Relaxed structures from a DFT study of NH3 adsorbed on Ru(0001) precovered with 1.3 dmbd per nm²

They can include metastable forms and reference structures, such as a clean host or a free molecule. Learned potentials proposed many of the starting structures, and made any amorphous part.

A slab (C12H23NRu100), relaxed in rev-vdW-DF2 with the first 50 atoms held:
136
Lattice="13.5531 0 0 -6.7765 11.7373 0 0 0 25" pbc="T T F"
Ru 0 1.565 6
Ru 2.711 1.565 6
Ru 5.421 1.565 6
Ru 8.132 1.565 6
Ru 10.842 1.565 6
Ru -1.355 3.912 6
Ru 1.355 3.912 6
Ru 4.066 3.912 6
Ru 6.777 3.912 6
Ru 9.487 3.912 6
Ru -2.711 6.26 6
Ru 0 6.26 6
Ru 2.711 6.26 6
Ru 5.421 6.26 6
Ru 8.132 6.26 6
Ru -4.066 8.607 6
Ru -1.355 8.607 6
Ru 1.355 8.607 6
Ru 4.066 8.607 6
Ru 6.776 8.607 6
Ru -5.421 10.955 6
Ru -2.711 10.955 6
Ru 0 10.955 6
Ru 2.711 10.955 6
Ru 5.421 10.955 6
Ru 1.355 0.782 8.138
Ru 4.066 0.782 8.138
Ru 6.777 0.782 8.138
Ru 9.487 0.782 8.138
Ru 12.198 0.782 8.138
Ru 0 3.13 8.138
Ru 2.711 3.13 8.138
Ru 5.421 3.13 8.138
Ru 8.132 3.13 8.138
Ru 10.843 3.13 8.138
Ru -1.355 5.477 8.138
Ru 1.355 5.477 8.138
Ru 4.066 5.477 8.138
Ru 6.777 5.477 8.138
Ru 9.487 5.477 8.138
Ru -2.711 7.825 8.138
Ru 0 7.825 8.138
Ru 2.711 7.825 8.138
Ru 5.421 7.825 8.138
Ru 8.132 7.825 8.138
Ru -4.066 10.172 8.138
Ru -1.355 10.172 8.138
Ru 1.355 10.172 8.138
Ru 4.066 10.172 8.138
Ru 6.777 10.172 8.138
Ru -1.357 8.605 10.23
Ru -0.004 1.566 10.285
Ru 2.706 1.571 10.271
Ru 5.433 1.566 10.282
Ru 8.133 1.565 10.283
Ru 10.842 1.567 10.273
Ru -1.351 3.906 10.274
Ru 1.354 3.918 10.258
Ru 4.073 3.914 10.26
Ru 6.771 3.918 10.274
Ru 9.484 3.921 10.263
Ru -2.713 6.248 10.282
Ru 2.723 6.25 10.281
Ru 0.001 6.264 10.289
Ru 5.415 6.258 10.266
Ru 8.131 6.258 10.276
Ru -4.067 8.614 10.292
Ru 1.353 8.606 10.285
Ru 4.059 8.616 10.268
Ru 6.783 8.624 10.273
Ru -2.702 10.947 10.279
Ru -5.428 10.956 10.251
Ru -0.004 10.956 10.272
Ru 2.716 10.955 10.278
Ru 5.417 10.957 10.269
Ru 1.335 0.806 12.34
Ru 4.051 0.823 12.342
Ru 6.81 0.793 12.333
Ru 9.482 0.788 12.342
Ru 12.191 0.779 12.34
Ru 0.024 3.109 12.328
Ru 5.43 3.096 12.336
Ru 8.156 3.111 12.333
Ru 10.821 3.11 12.327
Ru 2.671 3.153 12.319
Ru 1.361 5.479 12.323
Ru 9.503 5.453 12.326
Ru -2.734 7.798 12.345
Ru 0.042 7.836 12.349
Ru 2.685 7.846 12.326
Ru 8.126 7.845 12.35
Ru 5.44 7.883 12.339
Ru 1.39 10.187 12.338
Ru 4.069 10.177 12.339
Ru 6.759 10.207 12.333
Ru -1.35 5.432 12.39
Ru 4.039 5.48 12.432
Ru 6.78 5.497 12.408
Ru -1.328 10.16 12.438
Ru -4.056 10.191 12.454
C 6.644 6.987 14.123
C -1.537 8.703 14.089
C -3.819 11.642 14.142
H 3.811 0.679 14.246
H -2.413 7.95 14.222
H 5.756 7.671 14.326
C 6.486 5.592 14.548
H 7.543 7.489 14.541
C -1.92 10.052 14.5
C -3.407 10.298 14.519
H 2.061 0.323 14.636
H 5.688 2.872 14.617
C 5.142 5.016 14.624
N -1.317 5.32 14.6
C 3.943 5.794 14.604
H -0.627 8.272 14.563
H 3.986 6.863 14.833
H -1.272 4.329 14.858
H 3.051 5.303 15.003
H -2.165 5.724 15.01
H -0.491 5.793 14.981
H 3.997 3.241 15.099
C 5.032 3.603 15.148
H 8.548 5.457 15.152
H 7.69 3.914 15.269
C 7.579 5 15.41
H -0.008 10.532 15.406
H 5.598 0.125 15.455
H -4.073 8.486 15.53
H -5.294 9.781 15.457
C -1.074 10.769 15.534
C -4.219 9.576 15.576
H 5.364 3.572 16.204
H 7.376 5.192 16.482
H -3.914 9.913 16.586
H -1.381 10.473 16.556

A slab (C12H23NRu100), relaxed in rev-vdW-DF2 with the first 50 atoms held:
136
Lattice="13.5531 0 0 -6.7765 11.7373 0 0 0 25" pbc="T T F"
Ru 0 1.565 6
Ru 2.711 1.565 6
Ru 5.421 1.565 6
Ru 8.132 1.565 6
Ru 10.842 1.565 6
Ru -1.355 3.912 6
Ru 1.355 3.912 6
Ru 4.066 3.912 6
Ru 6.777 3.912 6
Ru 9.487 3.912 6
Ru -2.711 6.26 6
Ru 0 6.26 6
Ru 2.711 6.26 6
Ru 5.421 6.26 6
Ru 8.132 6.26 6
Ru -4.066 8.607 6
Ru -1.355 8.607 6
Ru 1.355 8.607 6
Ru 4.066 8.607 6
Ru 6.776 8.607 6
Ru -5.421 10.955 6
Ru -2.711 10.955 6
Ru 0 10.955 6
Ru 2.711 10.955 6
Ru 5.421 10.955 6
Ru 1.355 0.782 8.138
Ru 4.066 0.782 8.138
Ru 6.777 0.782 8.138
Ru 9.487 0.782 8.138
Ru 12.198 0.782 8.138
Ru 0 3.13 8.138
Ru 2.711 3.13 8.138
Ru 5.421 3.13 8.138
Ru 8.132 3.13 8.138
Ru 10.843 3.13 8.138
Ru -1.355 5.477 8.138
Ru 1.355 5.477 8.138
Ru 4.066 5.477 8.138
Ru 6.777 5.477 8.138
Ru 9.487 5.477 8.138
Ru -2.711 7.825 8.138
Ru 0 7.825 8.138
Ru 2.711 7.825 8.138
Ru 5.421 7.825 8.138
Ru 8.132 7.825 8.138
Ru -4.066 10.172 8.138
Ru -1.355 10.172 8.138
Ru 1.355 10.172 8.138
Ru 4.066 10.172 8.138
Ru 6.777 10.172 8.138
Ru 4.063 3.908 10.243
Ru -4.068 8.606 10.244
Ru 4.064 8.607 10.235
Ru -0.001 1.565 10.272
Ru 2.7 1.57 10.274
Ru 5.423 1.566 10.284
Ru 8.136 1.564 10.274
Ru 10.844 1.568 10.273
Ru -1.352 3.915 10.277
Ru 1.368 3.918 10.279
Ru 6.78 3.909 10.276
Ru 9.489 3.912 10.272
Ru -2.705 6.24 10.268
Ru 0.002 6.262 10.278
Ru 2.716 6.258 10.28
Ru 5.416 6.272 10.276
Ru 8.142 6.27 10.275
Ru -1.353 8.612 10.285
Ru 1.335 8.614 10.267
Ru 6.775 8.601 10.275
Ru -2.722 10.948 10.279
Ru 5.419 10.949 10.281
Ru -5.413 10.952 10.277
Ru 0.008 10.959 10.252
Ru 2.718 10.954 10.282
Ru 1.331 0.806 12.338
Ru 4.068 0.825 12.348
Ru 6.813 0.805 12.349
Ru 9.488 0.756 12.327
Ru 12.215 0.756 12.325
Ru 0.038 3.129 12.328
Ru 2.682 3.126 12.335
Ru 5.434 3.139 12.335
Ru 8.137 3.106 12.325
Ru -1.327 5.494 12.33
Ru 1.337 5.472 12.338
Ru 6.822 5.456 12.345
Ru 9.477 5.457 12.323
Ru 0.016 7.814 12.335
Ru 2.669 7.835 12.345
Ru 8.135 7.821 12.343
Ru 1.351 10.185 12.326
Ru 6.778 10.202 12.331
Ru 10.85 3.13 12.393
Ru 4.092 5.471 12.438
Ru -2.697 7.784 12.352
Ru -1.356 10.196 12.438
Ru 4.071 10.194 12.355
Ru 5.418 7.853 12.454
Ru -4.088 10.15 12.453
C 5.446 4.921 14.133
C 4.031 8.366 14.111
C -3.846 8.709 14.123
C -1.566 11.652 14.131
H -2.991 7.936 14.245
H 2.931 8.011 14.229
H 4.359 0.687 14.254
H 6.535 5.276 14.261
C 4.467 5.937 14.505
C 4.994 7.349 14.515
C -3.449 10.057 14.512
C -1.962 10.303 14.508
H 6.114 0.334 14.615
N 10.89 3.107 14.593
H 5.357 3.928 14.617
H -4.748 8.284 14.605
H 4.108 9.362 14.594
H 11.711 2.59 14.924
H 10.042 2.653 14.947
H 10.932 4.067 14.95
H 3.067 4.536 15.386
H 2.514 6.221 15.43
H -1.23 8.47 15.433
H -0.054 9.798 15.402
H -5.348 10.559 15.429
H 2.605 0.146 15.457
C 3.401 5.575 15.52
H 6.907 7.053 15.511
H 6.353 8.745 15.463
C -1.121 9.561 15.527
C -4.28 10.791 15.545
C 6.02 7.702 15.572
H 3.8 5.684 16.547
H 5.585 7.581 16.583
H -1.424 9.848 16.552
H -3.966 10.499 16.566

A slab (C12H23NRu100), relaxed in rev-vdW-DF2 with the first 50 atoms held:
136
Lattice="13.5531 0 0 -6.7765 11.7373 0 0 0 25" pbc="T T F"
Ru 0 1.565 6
Ru 2.711 1.565 6
Ru 5.421 1.565 6
Ru 8.132 1.565 6
Ru 10.842 1.565 6
Ru -1.355 3.912 6
Ru 1.355 3.912 6
Ru 4.066 3.912 6
Ru 6.777 3.912 6
Ru 9.487 3.912 6
Ru -2.711 6.26 6
Ru 0 6.26 6
Ru 2.711 6.26 6
Ru 5.421 6.26 6
Ru 8.132 6.26 6
Ru -4.066 8.607 6
Ru -1.355 8.607 6
Ru 1.355 8.607 6
Ru 4.066 8.607 6
Ru 6.776 8.607 6
Ru -5.421 10.955 6
Ru -2.711 10.955 6
Ru 0 10.955 6
Ru 2.711 10.955 6
Ru 5.421 10.955 6
Ru 1.355 0.782 8.138
Ru 4.066 0.782 8.138
Ru 6.777 0.782 8.138
Ru 9.487 0.782 8.138
Ru 12.198 0.782 8.138
Ru 0 3.13 8.138
Ru 2.711 3.13 8.138
Ru 5.421 3.13 8.138
Ru 8.132 3.13 8.138
Ru 10.843 3.13 8.138
Ru -1.355 5.477 8.138
Ru 1.355 5.477 8.138
Ru 4.066 5.477 8.138
Ru 6.777 5.477 8.138
Ru 9.487 5.477 8.138
Ru -2.711 7.825 8.138
Ru 0 7.825 8.138
Ru 2.711 7.825 8.138
Ru 5.421 7.825 8.138
Ru 8.132 7.825 8.138
Ru -4.066 10.172 8.138
Ru -1.355 10.172 8.138
Ru 1.355 10.172 8.138
Ru 4.066 10.172 8.138
Ru 6.777 10.172 8.138
Ru -0.007 1.562 10.272
Ru 2.711 1.563 10.268
Ru 5.424 1.562 10.287
Ru 8.133 1.565 10.281
Ru 10.853 1.558 10.282
Ru -1.362 3.917 10.273
Ru 1.357 3.924 10.261
Ru 4.074 3.91 10.278
Ru 6.773 3.914 10.271
Ru 9.485 3.914 10.268
Ru -2.708 6.262 10.28
Ru -0.001 6.262 10.277
Ru 2.721 6.25 10.285
Ru 5.414 6.26 10.265
Ru 8.132 6.256 10.277
Ru -4.062 8.609 10.285
Ru -1.354 8.606 10.263
Ru 1.351 8.608 10.28
Ru 4.059 8.618 10.267
Ru 6.777 8.613 10.282
Ru -5.422 10.961 10.267
Ru -2.715 10.959 10.27
Ru 0.002 10.955 10.271
Ru 2.715 10.955 10.269
Ru 5.422 10.959 10.26
Ru 4.099 0.754 12.329
Ru 6.784 0.769 12.34
Ru 9.465 0.789 12.337
Ru 2.702 3.133 12.335
Ru 5.436 3.079 12.346
Ru 8.16 3.112 12.331
Ru 10.795 3.133 12.319
Ru 0.025 3.171 12.334
Ru 1.358 5.523 12.325
Ru 9.509 5.459 12.326
Ru -2.716 7.849 12.331
Ru 0.015 7.843 12.33
Ru 2.688 7.852 12.327
Ru 5.423 7.869 12.334
Ru -4.044 10.153 12.329
Ru -1.358 10.173 12.341
Ru 1.359 10.173 12.343
Ru 4.032 10.16 12.325
Ru 6.784 10.17 12.328
Ru 1.362 0.8 12.407
Ru 12.169 0.778 12.44
Ru -1.362 5.487 12.399
Ru 4.038 5.478 12.416
Ru 6.786 5.488 12.411
Ru 8.157 7.844 12.353
C 1.206 2.266 14.121
C 6.67 6.991 14.122
H 0.308 2.944 14.307
H 5.766 7.647 14.333
C 1.028 0.872 14.542
H 7.567 7.512 14.526
C 13.225 0.314 14.61
C 12.033 1.104 14.607
H 2.094 2.768 14.559
H 5.825 2.839 14.606
C 5.235 4.976 14.636
N -1.372 5.572 14.61
C 6.554 5.594 14.555
C 4.007 5.711 14.598
H 6.991 9.913 14.585
H 12.092 2.171 14.843
H 4.016 6.778 14.838
H -1.598 6.532 14.893
H 11.134 0.626 15.004
H -2.083 4.939 14.991
H 3.135 5.193 15.011
H -0.454 5.329 14.995
H 8.625 5.526 15.137
H 5.294 10.273 15.066
C 6.329 10.635 15.124
H 3.088 0.706 15.174
H 4.154 3.174 15.164
C 5.179 3.561 15.162
H 7.82 3.952 15.249
H -4.571 10.917 15.271
C 2.108 0.266 15.414
C 7.676 5.032 15.4
H 5.557 3.537 16.201
H 6.659 10.59 16.18
H 1.892 0.454 16.484
H 7.476 5.209 16.476

A slab (C12H23NRu100), relaxed in rev-vdW-DF2 with the first 50 atoms held:
136
Lattice="13.5531 0 0 -6.7765 11.7373 0 0 0 25" pbc="T T F"
Ru 0 1.565 6
Ru 2.711 1.565 6
Ru 5.421 1.565 6
Ru 8.132 1.565 6
Ru 10.842 1.565 6
Ru -1.355 3.912 6
Ru 1.355 3.912 6
Ru 4.066 3.912 6
Ru 6.777 3.912 6
Ru 9.487 3.912 6
Ru -2.711 6.26 6
Ru 0 6.26 6
Ru 2.711 6.26 6
Ru 5.421 6.26 6
Ru 8.132 6.26 6
Ru -4.066 8.607 6
Ru -1.355 8.607 6
Ru 1.355 8.607 6
Ru 4.066 8.607 6
Ru 6.776 8.607 6
Ru -5.421 10.955 6
Ru -2.711 10.955 6
Ru 0 10.955 6
Ru 2.711 10.955 6
Ru 5.421 10.955 6
Ru 1.355 0.782 8.138
Ru 4.066 0.782 8.138
Ru 6.777 0.782 8.138
Ru 9.487 0.782 8.138
Ru 12.198 0.782 8.138
Ru 0 3.13 8.138
Ru 2.711 3.13 8.138
Ru 5.421 3.13 8.138
Ru 8.132 3.13 8.138
Ru 10.843 3.13 8.138
Ru -1.355 5.477 8.138
Ru 1.355 5.477 8.138
Ru 4.066 5.477 8.138
Ru 6.777 5.477 8.138
Ru 9.487 5.477 8.138
Ru -2.711 7.825 8.138
Ru 0 7.825 8.138
Ru 2.711 7.825 8.138
Ru 5.421 7.825 8.138
Ru 8.132 7.825 8.138
Ru -4.066 10.172 8.138
Ru -1.355 10.172 8.138
Ru 1.355 10.172 8.138
Ru 4.066 10.172 8.138
Ru 6.777 10.172 8.138
Ru 0.001 1.563 10.269
Ru 2.708 1.565 10.274
Ru 5.418 1.566 10.27
Ru 8.131 1.573 10.281
Ru 10.848 1.569 10.271
Ru -1.365 3.913 10.273
Ru 1.355 3.912 10.273
Ru 4.064 3.911 10.274
Ru 6.768 3.907 10.276
Ru 9.489 3.918 10.269
Ru -2.717 6.261 10.269
Ru -0.002 6.261 10.284
Ru 2.711 6.251 10.277
Ru 5.413 6.263 10.27
Ru 8.133 6.267 10.265
Ru -4.065 8.603 10.264
Ru -1.348 8.612 10.279
Ru 1.357 8.609 10.269
Ru 4.062 8.609 10.274
Ru 6.788 8.604 10.273
Ru 5.411 10.946 10.289
Ru -5.424 10.952 10.274
Ru -2.714 10.955 10.278
Ru 0.001 10.954 10.278
Ru 2.716 10.952 10.266
Ru 1.343 0.756 12.328
Ru 4.066 0.754 12.33
Ru 9.478 0.831 12.342
Ru 12.232 0.805 12.335
Ru -0.034 3.135 12.329
Ru 5.412 3.1 12.328
Ru 10.88 3.104 12.333
Ru 6.729 5.447 12.343
Ru -1.326 5.47 12.332
Ru 1.328 5.49 12.33
Ru 4.083 5.489 12.325
Ru -2.668 7.846 12.337
Ru -0.009 7.799 12.33
Ru 2.713 7.768 12.341
Ru 5.415 7.812 12.314
Ru -4.062 10.204 12.329
Ru -1.392 10.177 12.328
Ru 6.791 10.193 12.33
Ru 6.755 0.813 12.36
Ru 2.71 3.128 12.392
Ru 8.115 3.146 12.354
Ru 9.48 5.473 12.405
Ru 8.115 7.85 12.435
Ru 1.353 10.178 12.406
Ru 4.094 10.175 12.419
C 8.129 4.833 14.119
C 1.46 11.684 14.119
H 9.125 0.624 14.333
H 7.094 5.256 14.329
H 7.332 0.454 14.525
H 8.149 3.8 14.538
C 9.257 5.673 14.541
C 1.609 10.289 14.549
N 2.68 3.11 14.592
C 9.074 7.126 14.616
H 2.391 7.563 14.649
H -2.351 7.74 14.596
C 7.797 7.772 14.608
C 2.946 9.705 14.635
C 4.157 10.467 14.594
H 6.9 7.191 14.841
H 4.126 11.537 14.819
H 2.751 2.146 14.932
H 1.803 3.521 14.929
H 3.47 3.654 14.954
H 7.776 8.787 15.014
H 5.041 9.971 15.007
C -3.31 7.932 15.136
H 4.076 7.925 15.135
H -3.516 9.009 15.097
H -0.466 10.161 15.127
H 10.419 3.961 15.155
H -2.237 5.484 15.245
C 3.044 8.297 15.175
H 0.387 8.609 15.227
C 10.325 5.031 15.399
C 0.497 9.693 15.386
H -3.105 7.651 16.187
H 2.708 8.286 16.23
H 10.067 5.123 16.472
H 0.688 9.865 16.464
